Relaxed structures: P42/mnm MgH2(110) on P-421m BaSe3(100)

5 cells of MgH2(110) on 3 of BaSe3(100), with [1-12] along [01-1]; the film is strained by +2.5% and −4.2% in the plane and −0.5% along its normal. The learned potential PET-MAD placed the film on the substrate, for up to three pairs of terminations. DFT then relaxed up to 6 Å on each side of the interface, with the rest of the substrate held and the rest of the film rigid, and the same atoms of each slab alone.

The interface (21 Ba, 120 H, 60 Mg and 63 Se atoms), relaxed in r2SCAN+rVV10:
264
Lattice="4.2286 7.3075 0 -8.4572 7.3075 0 0 0 57.6" pbc="T T F"
Se -2.121 2.006 6.694
Se -6.35 9.313 6.694
Se -2.121 9.313 6.694
Se -3.45 3.45 7.993
Se 0.779 3.45 7.993
Se -3.45 10.758 7.993
Ba 0.023 0.088 8.396
Ba -4.206 7.395 8.396
Ba 0.023 7.395 8.396
Se -2.149 4.957 9.389
Se 2.08 4.957 9.389
Se -2.149 12.264 9.389
Se -6.284 8.767 10.475
Se -2.055 8.767 10.475
Se 2.173 8.767 10.475
Ba -4.212 3.712 11.79
Ba 0.017 3.712 11.79
Ba -4.212 11.02 11.79
Se -4.962 7.349 11.871
Se -0.733 7.349 11.871
Se 3.495 7.349 11.871
Se -6.285 5.91 13.216
Se -2.056 5.91 13.216
Se 2.172 5.91 13.216
Se -2.172 2.256 14.075
Se -6.401 9.564 14.075
Se -2.172 9.564 14.075
Ba 0 0 15.472
Se -3.504 3.654 15.472
Se 0.724 3.654 15.472
Ba -4.229 7.308 15.472
Ba 0 7.307 15.472
Se -3.504 10.961 15.472
Se -2.172 5.051 16.869
Se 2.056 5.051 16.869
Se -2.172 12.359 16.869
Se -6.285 8.705 17.728
Se -2.056 8.705 17.728
Se 2.172 8.705 17.728
Ba -4.229 3.654 19.126
Ba 0 3.654 19.126
Se -4.953 7.308 19.126
Se -0.724 7.307 19.126
Se 3.504 7.307 19.126
Ba -4.229 10.961 19.126
Se -6.285 5.91 20.523
Se -2.056 5.91 20.523
Se 2.172 5.91 20.523
Se -2.172 2.256 21.382
Se -6.401 9.564 21.382
Se -2.172 9.564 21.382
Ba 0 0 22.78
Se -3.504 3.654 22.78
Se 0.724 3.654 22.78
Ba -4.229 7.308 22.78
Ba 0 7.307 22.78
Se -3.504 10.961 22.78
Se -2.172 5.051 24.177
Se 2.056 5.051 24.177
Se -2.172 12.359 24.177
Se -6.285 8.705 25.036
Se -2.056 8.705 25.036
Se 2.172 8.705 25.036
Ba 0.018 3.617 26.447
Se -4.956 7.299 26.408
Se -0.744 7.256 26.375
Se 3.521 7.273 26.367
Ba -4.258 10.969 26.354
Ba 0.034 10.905 26.558
Se -6.292 5.912 27.801
Se -2.081 5.88 27.824
Se 2.192 5.875 27.78
Se -2.371 9.643 28.598
Se -1.955 2.236 28.704
Se -6.463 9.634 28.908
Ba 0.045 7.521 29.66
Se -3.57 3.535 29.905
Ba -4.18 7.372 29.897
Ba -4.245 14.464 30.003
Se 0.464 3.745 30.075
Se -3.377 11.037 30.227
Se -1.705 12.394 31.281
Se 1.821 5.229 31.44
Se -1.944 5.634 31.585
H -1.069 6.685 32.224
H -3.235 8.441 32.518
H -1.451 2.466 32.576
H 3.74 6.967 32.641
H -4.114 11.424 32.803
H -4.664 6.56 33.645
H -5.435 9.427 33.648
H 0.81 1.637 33.738
H -3.734 3.635 33.679
Mg -1.846 3.936 33.678
H 1.32 7.959 33.675
Mg -3.609 9.917 33.715
Mg -1.024 1.128 33.779
Mg 1.603 3.428 33.835
Mg -2.823 7.074 33.808
H -0.039 4.448 33.947
Mg -5.407 4.759 33.865
Mg 0.658 6.205 33.93
H -1.752 10.251 33.905
Mg -4.43 12.83 33.944
H -0.95 7.516 33.967
Mg -6.183 7.74 34.073
Mg -0.139 9.209 34.053
H -6.876 6.016 34.157
H 2.229 5.15 34.34
H -2.355 5.516 34.923
H -1.578 2.552 35.08
H 3.623 7.088 35.123
H -3.311 8.45 35.072
H -3.988 11.289 35.174
H 1.513 3.267 35.781
H -5.232 4.8 35.777
H 0.586 6.314 35.818
H -6.066 7.78 35.887
H -0.128 9.213 35.878
Mg -1.482 2.611 37.002
H -3.043 3.793 37.028
H -0.747 4.378 36.966
Mg 1.078 4.798 36.974
H 2.879 5.248 37.033
Mg -2.314 5.537 36.958
H -3.89 6.679 37.003
Mg 3.595 7.013 37.032
H -1.611 7.307 36.971
Mg -3.192 8.46 37.011
H -2.428 10.199 37.037
Mg -4.011 11.368 37.031
H -3.288 13.15 37.027
H 0.091 1.465 37.051
Mg -5.707 6.257 37.056
Mg 0.215 7.721 37.086
H 2.028 8.158 37.068
Mg -6.55 9.206 37.091
H -4.732 9.61 37.114
Mg -0.627 10.66 37.068
H 1.484 3.344 38.263
H -5.282 4.806 38.263
H 0.638 6.267 38.263
H -6.128 7.729 38.263
H -0.208 9.19 38.263
H -1.474 2.615 38.953
H -2.319 5.538 38.953
H 3.601 7 38.953
H -3.165 8.461 38.953
H -4.011 11.384 38.953
Mg -1.056 1.155 40.181
H 0.76 1.581 40.18
Mg 1.481 3.346 40.18
H -3.718 3.651 40.18
Mg -1.902 4.078 40.181
H -0.086 4.504 40.18
Mg -5.285 4.808 40.18
H 2.202 5.112 40.18
H -6.852 5.965 40.18
Mg 0.635 6.269 40.18
H -4.564 6.574 40.18
Mg -2.747 7.001 40.181
H -0.932 7.427 40.18
Mg -6.131 7.731 40.18
H 1.356 8.035 40.18
Mg -0.211 9.192 40.18
H -5.409 9.497 40.18
Mg -3.593 9.924 40.181
H -1.777 10.35 40.18
Mg -4.439 12.848 40.181
H -1.476 2.614 41.407
H -2.322 5.537 41.407
H 3.598 6.998 41.407
H -3.168 8.46 41.407
H -4.013 11.383 41.407
H 1.487 3.346 42.097
H -5.279 4.807 42.097
H 0.641 6.269 42.097
H -6.125 7.73 42.097
H -0.205 9.192 42.097
H 0.088 1.459 43.323
Mg -1.48 2.616 43.323
H -3.046 3.773 43.323
H -0.758 4.382 43.323
Mg 1.058 4.809 43.325
H 2.874 5.235 43.323
Mg -2.325 5.539 43.323
Mg -5.707 6.271 43.325
H -3.892 6.696 43.323
Mg 3.595 7 43.323
H -1.604 7.305 43.323
Mg 0.213 7.732 43.325
H 2.028 8.158 43.323
Mg -3.171 8.462 43.323
Mg -6.553 9.194 43.325
H -4.737 9.619 43.323
H -2.449 10.228 43.323
Mg -0.633 10.655 43.325
Mg -4.017 11.385 43.323
H -3.295 13.151 43.323
H 1.484 3.344 44.55
H -5.282 4.806 44.55
H 0.638 6.267 44.55
H -6.128 7.729 44.55
H -0.208 9.19 44.55
H -1.474 2.615 45.24
H -2.319 5.538 45.24
H 3.601 7 45.24
H -3.165 8.461 45.24
H -4.011 11.384 45.24
Mg -1.056 1.154 46.401
H 0.753 1.578 46.432
H -3.709 3.647 46.429
Mg -1.901 4.077 46.401
H -0.093 4.501 46.432
H 2.212 5.109 46.429
H -6.859 5.963 46.432
H -4.554 6.57 46.429
Mg -2.747 7 46.401
H -0.939 7.424 46.432
H 1.366 8.032 46.429
H -5.4 9.493 46.429
Mg -3.593 9.923 46.401
H -1.784 10.347 46.432
Mg -4.438 12.846 46.401
Mg 1.482 3.344 46.522
Mg -5.284 4.805 46.522
Mg 0.636 6.267 46.522
Mg -6.13 7.728 46.522
Mg -0.21 9.19 46.522
H -1.474 2.614 47.626
H -2.32 5.537 47.626
H 3.6 6.998 47.626
H -3.166 8.46 47.626
H -4.012 11.383 47.626
H 1.481 3.339 48.433
H -5.285 4.801 48.433
H 0.635 6.262 48.433
H -6.131 7.724 48.433
H -0.21 9.185 48.433
Mg -1.483 2.614 49.463
Mg -2.329 5.536 49.463
Mg 3.591 6.998 49.463
Mg -3.175 8.46 49.463
Mg -4.021 11.383 49.463
H 0.051 1.434 49.694
H -3.016 3.793 49.697
H -0.795 4.357 49.694
H 2.905 5.255 49.697
H -3.861 6.716 49.697
H -1.64 7.28 49.694
H 2.059 8.178 49.697
H -4.707 9.639 49.697
H -2.486 10.203 49.694
H -3.332 13.126 49.694
Mg 1.055 4.803 49.86
Mg -5.71 6.265 49.86
Mg 0.21 7.726 49.86
Mg -6.556 9.188 49.86
Mg -0.636 10.649 49.86
H 1.474 3.341 50.951
H -5.291 4.802 50.951
H 0.629 6.264 50.951
H -6.137 7.726 50.951
H -0.217 9.187 50.951

The strained slab of P42/mnm MgH2(110) alone (120 H and 60 Mg atoms), relaxed in r2SCAN+rVV10:
180
Lattice="4.2286 7.3075 0 -8.4572 7.3075 0 0 0 32" pbc="T T F"
H -2.028 5.55 6.846
H -2.869 8.508 6.822
H -3.772 11.413 6.795
H 3.899 7.065 6.867
H -0.571 2.813 7.084
H 2.079 5.006 7.7
H -5.551 9.427 7.711
H -3.688 3.574 7.779
H -4.592 6.508 7.766
H 1.374 8.07 7.76
Mg -2.69 6.983 7.895
Mg -3.602 9.896 7.876
Mg -4.431 12.78 7.889
Mg -0.943 1.102 8.018
Mg -1.809 4.122 8.027
Mg 1.195 3.269 8.17
H -1.74 10.369 8.238
Mg -5.268 4.796 8.272
H -6.823 5.942 8.298
Mg 0.734 6.304 8.306
H -0.85 7.429 8.264
Mg -6.118 7.693 8.29
Mg -0.226 9.19 8.262
H 0.807 1.438 8.588
H -0.102 4.668 8.552
H -1.587 2.57 9.302
H -2.512 5.515 9.309
H 3.347 6.864 9.3
H -3.303 8.415 9.275
H -4.147 11.314 9.277
H 1.561 3.378 10.042
H -5.169 4.831 10.108
H 0.785 6.356 10.139
H -5.946 7.736 10.123
H -0.096 9.23 10.099
H 0.097 1.44 11.236
Mg -1.484 2.619 11.249
H -0.753 4.392 11.242
Mg -2.342 5.546 11.235
Mg 3.566 6.986 11.237
H -1.59 7.313 11.222
Mg -3.196 8.461 11.215
H -2.435 10.224 11.225
Mg -4.033 11.38 11.209
H -3.286 13.153 11.216
H -3.04 3.778 11.332
Mg 1.065 4.804 11.306
H 2.875 5.226 11.344
Mg -5.696 6.271 11.349
H 2.032 8.178 11.344
Mg -6.549 9.197 11.293
H -4.739 9.628 11.33
Mg -0.623 10.656 11.341
H -3.884 6.699 11.353
Mg 0.223 7.739 11.353
H 1.484 3.348 12.503
H -5.282 4.81 12.503
H 0.638 6.271 12.503
H -6.128 7.733 12.503
H -0.208 9.194 12.503
H -1.474 2.619 13.193
H -2.32 5.542 13.193
H 3.601 7.003 13.193
H -3.165 8.465 13.193
H -4.011 11.388 13.193
Mg -1.056 1.159 14.421
H 0.76 1.585 14.42
Mg 1.48 3.35 14.42
H -3.718 3.655 14.42
Mg -1.902 4.082 14.421
H -0.086 4.508 14.42
Mg -5.286 4.812 14.42
H 2.202 5.116 14.42
H -6.852 5.969 14.42
Mg 0.634 6.273 14.42
H -4.564 6.578 14.42
Mg -2.748 7.005 14.421
H -0.932 7.431 14.42
Mg -6.131 7.735 14.42
H 1.356 8.039 14.42
Mg -0.211 9.196 14.42
H -5.41 9.501 14.42
Mg -3.593 9.928 14.421
H -1.778 10.354 14.42
Mg -4.439 12.851 14.421
H -1.477 2.617 15.646
H -2.322 5.54 15.646
H 3.598 7.002 15.646
H -3.168 8.463 15.646
H -4.014 11.386 15.646
H 1.486 3.35 16.336
H -5.279 4.811 16.336
H 0.641 6.273 16.336
H -6.125 7.734 16.336
H -0.205 9.196 16.336
H 0.087 1.462 17.563
Mg -1.48 2.619 17.563
H -3.046 3.777 17.563
H -0.758 4.385 17.563
Mg 1.058 4.813 17.564
H 2.874 5.239 17.563
Mg -2.326 5.542 17.563
Mg -5.708 6.274 17.564
H -3.892 6.7 17.563
Mg 3.595 7.004 17.563
H -1.604 7.308 17.563
Mg 0.212 7.736 17.564
H 2.028 8.161 17.563
Mg -3.171 8.465 17.563
Mg -6.553 9.197 17.564
H -4.737 9.623 17.563
H -2.45 10.231 17.563
Mg -0.633 10.659 17.564
Mg -4.017 11.388 17.563
H -3.295 13.155 17.563
H 1.484 3.348 18.79
H -5.282 4.81 18.79
H 0.638 6.271 18.79
H -6.128 7.733 18.79
H -0.208 9.194 18.79
H -1.474 2.619 19.48
H -2.32 5.542 19.48
H 3.601 7.003 19.48
H -3.165 8.465 19.48
H -4.011 11.388 19.48
Mg -1.056 1.157 20.641
Mg -1.902 4.08 20.641
Mg -2.747 7.003 20.641
Mg -3.593 9.926 20.641
Mg -4.439 12.849 20.641
H 0.753 1.582 20.672
H -3.709 3.651 20.669
H -0.093 4.505 20.672
H 2.211 5.112 20.669
H -6.859 5.967 20.672
H -4.555 6.574 20.669
H -0.939 7.428 20.672
H 1.365 8.035 20.669
H -5.4 9.497 20.669
H -1.785 10.351 20.672
Mg 1.482 3.348 20.762
Mg -5.284 4.809 20.762
Mg 0.636 6.271 20.762
Mg -6.13 7.732 20.762
Mg -0.21 9.194 20.762
H -1.475 2.617 21.865
H -2.32 5.54 21.865
H 3.6 7.002 21.865
H -3.166 8.463 21.865
H -4.012 11.386 21.865
H 1.481 3.343 22.673
H -5.285 4.804 22.673
H 0.635 6.266 22.673
H -6.131 7.728 22.673
H -0.211 9.189 22.673
Mg -1.484 2.617 23.703
Mg -2.329 5.54 23.703
Mg 3.591 7.002 23.703
Mg -3.175 8.463 23.703
Mg -4.021 11.386 23.703
H 0.051 1.437 23.934
H -3.016 3.797 23.937
H -0.795 4.36 23.934
H 2.904 5.259 23.937
H -3.862 6.72 23.937
H -1.641 7.283 23.934
H 2.058 8.182 23.937
H -4.707 9.643 23.937
H -2.486 10.206 23.934
H -3.332 13.13 23.934
Mg 1.055 4.807 24.1
Mg -5.711 6.269 24.1
Mg 0.209 7.73 24.1
Mg -6.556 9.192 24.1
Mg -0.636 10.653 24.1
H 1.474 3.345 25.191
H -5.292 4.806 25.191
H 0.628 6.268 25.191
H -6.138 7.729 25.191
H -0.217 9.191 25.191
